Relaxed structures from a DFT study of the bcc Mo(110) / about 4 Å of melt-quenched MoO3 / bcc Mo(110) junction

They can include metastable forms and reference structures, such as a clean host or a free molecule. Learned potentials proposed many of the starting structures, and made any amorphous part.

One of the parted halves (Mo60O7), relaxed in r2SCAN with the first 24 atoms held:
67
Lattice="8.9118 0 0 -4.4559 9.4524 0 0 0 37" pbc="T T F"
Mo 2.228 0 6.5
Mo 6.684 0 6.5
Mo 0 1.575 6.5
Mo 4.456 1.575 6.5
Mo 2.228 3.151 6.5
Mo 6.684 3.151 6.5
Mo 0 4.726 6.5
Mo 4.456 4.726 6.5
Mo -2.228 6.302 6.5
Mo 2.228 6.302 6.5
Mo 0 7.877 6.5
Mo 4.456 7.877 6.5
Mo 0 0 8.728
Mo 4.456 0 8.728
Mo 2.228 1.575 8.728
Mo 6.684 1.575 8.728
Mo 0 3.151 8.728
Mo 4.456 3.151 8.728
Mo -2.228 4.726 8.728
Mo 2.228 4.726 8.728
Mo 0 6.302 8.728
Mo 4.456 6.302 8.728
Mo -2.228 7.877 8.728
Mo 2.228 7.877 8.728
Mo -0.003 1.572 10.949
Mo 0.002 4.723 10.939
Mo 4.456 4.732 10.937
Mo 2.223 6.295 10.947
Mo 2.217 0.001 10.954
Mo 6.682 0.001 10.95
Mo 4.452 1.572 10.955
Mo 2.231 3.154 10.975
Mo 6.68 3.157 10.968
Mo -2.223 6.297 10.953
Mo 0.001 7.873 10.965
Mo 4.457 7.87 10.959
Mo 4.431 0.004 13.2
Mo 2.19 1.573 13.225
Mo 6.667 1.579 13.209
Mo -0.024 3.173 13.206
Mo 4.438 3.162 13.22
Mo 2.202 4.724 13.169
Mo 6.65 4.737 13.173
Mo -0.031 6.313 13.184
Mo 4.425 6.297 13.172
Mo -2.261 7.867 13.199
Mo 2.222 7.856 13.184
Mo 4.424 9.443 13.24
Mo -0.053 7.879 15.28
Mo 4.379 1.617 15.399
Mo 2.131 3.129 15.385
Mo 6.607 3.119 15.397
Mo -0.035 4.68 15.372
Mo 4.417 4.758 15.404
Mo -2.293 6.283 15.36
Mo 2.188 6.3 15.377
Mo 4.363 7.914 15.403
Mo 6.554 0 15.458
Mo -0.099 1.573 15.461
Mo -2.245 9.438 15.49
O -1.612 7.787 16.538
O 2.801 1.615 16.596
O 7.146 1.579 16.612
O 0.532 3.188 16.589
O 4.965 3.221 16.565
O 2.632 7.84 16.573
O -3.921 9.403 16.609

One of the parted halves (Mo66O11), relaxed in r2SCAN with the first 24 atoms held:
77
Lattice="8.9118 0 0 -4.4559 9.4524 0 0 0 37" pbc="T T F"
Mo 0.581 1.504 27.288
Mo 5.037 1.504 27.288
Mo 2.809 3.079 27.288
Mo 7.265 3.079 27.288
Mo 0.581 4.654 27.288
Mo 5.037 4.654 27.288
Mo -1.647 6.23 27.288
Mo 2.809 6.23 27.288
Mo 0.581 7.805 27.288
Mo 5.037 7.805 27.288
Mo -1.647 9.381 27.288
Mo 2.809 9.381 27.288
Mo 2.809 1.504 29.516
Mo 7.265 1.504 29.516
Mo 0.581 3.079 29.516
Mo 5.037 3.079 29.516
Mo -1.647 4.654 29.516
Mo 2.809 4.654 29.516
Mo 0.581 6.23 29.516
Mo 5.037 6.23 29.516
Mo -1.647 7.805 29.516
Mo 2.809 7.805 29.516
Mo -3.875 9.381 29.516
Mo 0.581 9.381 29.516
O -0.998 5.109 17.249
O 5.44 6.172 17.241
O 1.429 6.507 17.171
O 5.321 3.424 17.285
Mo 4.487 4.974 18.206
Mo 0.721 5.078 18.24
O 0.827 9.375 18.342
O 0.143 3.184 18.353
Mo 7.092 3.52 18.415
O 2.64 4.458 18.422
Mo 1.904 7.805 18.418
Mo 5.148 1.867 18.469
Mo -1.924 6.259 18.54
O 3.568 6.81 18.926
O 1.383 1.332 19.425
O -3.02 7.808 19.365
O 3.321 9.314 19.367
Mo 0.493 2.951 20.39
Mo 7.171 1.475 20.548
Mo 0.558 6.246 20.486
Mo 4.957 6.288 20.515
Mo 0.495 9.346 20.548
Mo 5.016 3.12 20.584
Mo 2.727 4.574 20.607
Mo -3.886 9.356 20.575
Mo 2.878 1.489 20.686
Mo -1.713 4.7 20.654
Mo 2.749 7.771 20.734
Mo -1.567 7.816 20.764
Mo 0.547 1.493 22.806
Mo 5.072 1.501 22.847
Mo 2.773 3.077 22.757
Mo 7.263 3.089 22.82
Mo 0.539 4.63 22.795
Mo 5.028 4.683 22.835
Mo 2.778 6.177 22.829
Mo -1.655 6.258 22.843
Mo -1.636 9.414 22.836
Mo 2.797 9.387 22.844
Mo 0.607 7.813 22.87
Mo 5.027 7.823 22.855
Mo 0.593 3.076 25.046
Mo 5.033 6.222 25.05
Mo 2.809 1.503 25.052
Mo 7.273 1.512 25.064
Mo 5.023 3.081 25.05
Mo -1.646 4.641 25.067
Mo 2.799 4.649 25.056
Mo 0.576 6.223 25.057
Mo -1.644 7.791 25.076
Mo 2.815 7.802 25.076
Mo -3.876 9.381 25.053
Mo 0.583 9.378 25.064

One of the parted halves (Mo62O8), relaxed in r2SCAN with the first 24 atoms held:
70
Lattice="8.9118 0 0 -4.4559 9.4524 0 0 0 37" pbc="T T F"
Mo 2.228 0 6.5
Mo 6.684 0 6.5
Mo 0 1.575 6.5
Mo 4.456 1.575 6.5
Mo 2.228 3.151 6.5
Mo 6.684 3.151 6.5
Mo 0 4.726 6.5
Mo 4.456 4.726 6.5
Mo -2.228 6.302 6.5
Mo 2.228 6.302 6.5
Mo 0 7.877 6.5
Mo 4.456 7.877 6.5
Mo 0 0 8.728
Mo 4.456 0 8.728
Mo 2.228 1.575 8.728
Mo 6.684 1.575 8.728
Mo 0 3.151 8.728
Mo 4.456 3.151 8.728
Mo -2.228 4.726 8.728
Mo 2.228 4.726 8.728
Mo 0 6.302 8.728
Mo 4.456 6.302 8.728
Mo -2.228 7.877 8.728
Mo 2.228 7.877 8.728
Mo 2.215 0.008 10.945
Mo -0.005 1.575 10.942
Mo -2.228 6.302 10.948
Mo 2.221 6.306 10.945
Mo -0.004 7.872 10.942
Mo 6.701 0.008 10.95
Mo 4.471 1.583 10.95
Mo 2.241 3.166 10.966
Mo 6.678 3.154 10.975
Mo -0.009 4.718 10.961
Mo 4.456 4.741 10.984
Mo 4.462 7.874 10.957
Mo 2.216 1.501 13.133
Mo 0.008 6.326 13.147
Mo 0.018 9.433 13.116
Mo 6.718 1.603 13.231
Mo -0.007 3.157 13.201
Mo 4.499 3.175 13.236
Mo 2.223 4.742 13.211
Mo 6.654 4.727 13.248
Mo 4.394 6.301 13.205
Mo -2.257 7.845 13.179
Mo 2.251 7.872 13.165
Mo 4.444 9.441 13.248
Mo 4.472 1.437 15.249
Mo 2.301 3.028 15.243
Mo -0.037 7.839 15.186
Mo -2.289 6.332 15.286
Mo 2.274 0.002 15.425
Mo -0.075 4.777 15.362
Mo 4.484 7.958 15.427
Mo 2.144 9.421 15.422
Mo 0.116 1.732 15.544
Mo 6.678 3.262 15.609
Mo 4.413 4.794 15.63
Mo 2.188 6.309 15.572
O 0.637 0.062 16.604
O 2.817 7.977 16.608
O 5.961 1.481 16.665
O -0.319 3.339 16.895
O 3.423 0.847 17.023
O 2.968 5.368 17.112
O 5.451 3.877 17.191
Mo 1.615 3.89 17.351
Mo 4.048 2.56 17.548
O 2.816 3.259 18.749

One of the parted halves (Mo62O8, net moment 0.6 μB), relaxed in r2SCAN with the first 24 atoms held:
70
Lattice="8.9118 0 0 -4.4559 9.4524 0 0 0 37" pbc="T T F"
Mo 2.228 0 6.5
Mo 6.684 0 6.5
Mo 0 1.575 6.5
Mo 4.456 1.575 6.5
Mo 2.228 3.151 6.5
Mo 6.684 3.151 6.5
Mo 0 4.726 6.5
Mo 4.456 4.726 6.5
Mo -2.228 6.302 6.5
Mo 2.228 6.302 6.5
Mo 0 7.877 6.5
Mo 4.456 7.877 6.5
Mo 0 0 8.728
Mo 4.456 0 8.728
Mo 2.228 1.575 8.728
Mo 6.684 1.575 8.728
Mo 0 3.151 8.728
Mo 4.456 3.151 8.728
Mo -2.228 4.726 8.728
Mo 2.228 4.726 8.728
Mo 0 6.302 8.728
Mo 4.456 6.302 8.728
Mo -2.228 7.877 8.728
Mo 2.228 7.877 8.728
Mo 2.216 0.009 10.945
Mo -0.004 1.576 10.942
Mo -2.227 6.302 10.948
Mo 2.22 6.307 10.945
Mo -0.004 7.873 10.942
Mo 6.701 0.009 10.95
Mo 4.47 1.583 10.951
Mo 2.24 3.166 10.966
Mo 6.678 3.154 10.975
Mo -0.009 4.718 10.959
Mo 4.455 4.74 10.983
Mo 4.462 7.874 10.957
Mo 2.218 1.501 13.136
Mo 0.008 6.327 13.148
Mo 0.018 9.433 13.118
Mo 6.717 1.603 13.231
Mo -0.007 3.158 13.203
Mo 4.498 3.175 13.235
Mo 2.221 4.745 13.208
Mo 6.654 4.727 13.245
Mo 4.393 6.301 13.205
Mo -2.259 7.845 13.177
Mo 2.251 7.873 13.165
Mo 4.442 9.441 13.246
Mo 2.306 3.038 15.243
Mo -0.038 7.84 15.185
Mo 4.474 1.434 15.255
Mo -2.289 6.331 15.284
Mo 2.271 0.004 15.422
Mo -0.081 4.779 15.365
Mo 4.483 7.961 15.428
Mo 2.148 9.423 15.421
Mo 0.117 1.737 15.542
Mo 6.671 3.26 15.608
Mo 4.416 4.806 15.628
Mo 2.188 6.31 15.576
O 0.635 0.067 16.604
O 2.815 7.978 16.61
O 5.962 1.483 16.674
O -0.313 3.34 16.896
O 3.433 0.804 17.014
O 2.968 5.365 17.119
O 5.437 3.891 17.174
Mo 1.622 3.89 17.35
Mo 4.054 2.531 17.563
O 2.81 3.23 18.75

One of the parted halves (Mo64O10), relaxed in r2SCAN with the first 24 atoms held:
74
Lattice="8.9118 0 0 -4.4559 9.4524 0 0 0 37" pbc="T T F"
Mo 2.934 0.651 27.341
Mo 7.39 0.651 27.341
Mo 0.706 2.227 27.341
Mo 5.162 2.227 27.341
Mo -1.522 3.802 27.341
Mo 2.934 3.802 27.341
Mo 0.706 5.377 27.341
Mo 5.162 5.377 27.341
Mo -1.522 6.953 27.341
Mo 2.934 6.953 27.341
Mo -3.75 8.528 27.341
Mo 0.706 8.528 27.341
Mo 0.706 0.651 29.569
Mo 5.162 0.651 29.569
Mo 2.934 2.227 29.569
Mo 7.39 2.227 29.569
Mo 0.706 3.802 29.569
Mo 5.162 3.802 29.569
Mo -1.522 5.377 29.569
Mo 2.934 5.377 29.569
Mo 0.706 6.953 29.569
Mo 5.162 6.953 29.569
Mo -1.522 8.528 29.569
Mo 2.934 8.528 29.569
O -2.058 5.665 17.334
O -2.057 8.236 17.334
Mo -1.059 6.949 18.368
O 3.419 5.134 18.468
Mo 5.369 5.697 18.465
Mo 2.78 6.952 18.531
Mo -3.54 8.204 18.465
O 3.422 8.768 18.469
O 0.038 5.421 19.287
O 0.039 8.478 19.287
O 2.272 0.676 19.474
O 4.571 2.141 19.515
O 0.116 2.307 19.514
O 6.727 3.771 19.472
Mo 0.882 6.949 20.546
Mo 5.315 0.559 20.611
Mo 0.858 3.888 20.612
Mo 3.035 5.302 20.581
Mo -1.562 5.424 20.59
Mo -1.563 8.478 20.59
Mo 3.035 8.602 20.58
Mo 0.697 0.753 20.711
Mo 2.973 2.19 20.715
Mo 7.431 2.261 20.715
Mo 5.153 3.696 20.709
Mo 5.193 6.949 20.765
Mo 0.733 8.53 22.85
Mo 7.399 0.648 22.902
Mo 2.959 0.655 22.855
Mo 0.709 2.239 22.877
Mo 5.165 2.214 22.876
Mo -1.494 3.796 22.855
Mo 2.943 3.803 22.903
Mo 0.734 5.378 22.85
Mo 5.172 5.36 22.919
Mo -1.49 6.952 22.869
Mo 2.964 6.951 22.869
Mo -3.739 8.542 22.92
Mo 0.717 0.644 25.117
Mo 5.156 0.641 25.123
Mo 2.93 2.234 25.11
Mo 7.386 2.221 25.11
Mo 0.7 3.811 25.123
Mo 5.173 3.808 25.117
Mo -1.513 5.383 25.122
Mo 2.924 5.38 25.116
Mo 0.717 6.951 25.1
Mo 5.159 6.953 25.116
Mo -1.512 8.525 25.122
Mo 2.923 8.526 25.115
